Relaxed crystal structures

LuBi3O6 (R-3), relaxed in r2SCANh:
{"group": "R-3", "cell": {"a": 10.363, "c": 10.924}, "sites": [["Lu", "3a", 0, 0, 0], ["Lu", "3b", 0, 0, 0.5], ["Bi", "18f", 0.0508, 0.2556, 0.2063], ["O", "18f", 0.0199, 0.1718, 0.8677], ["O", "18f", 0.0561, 0.2021, 0.3915]]}
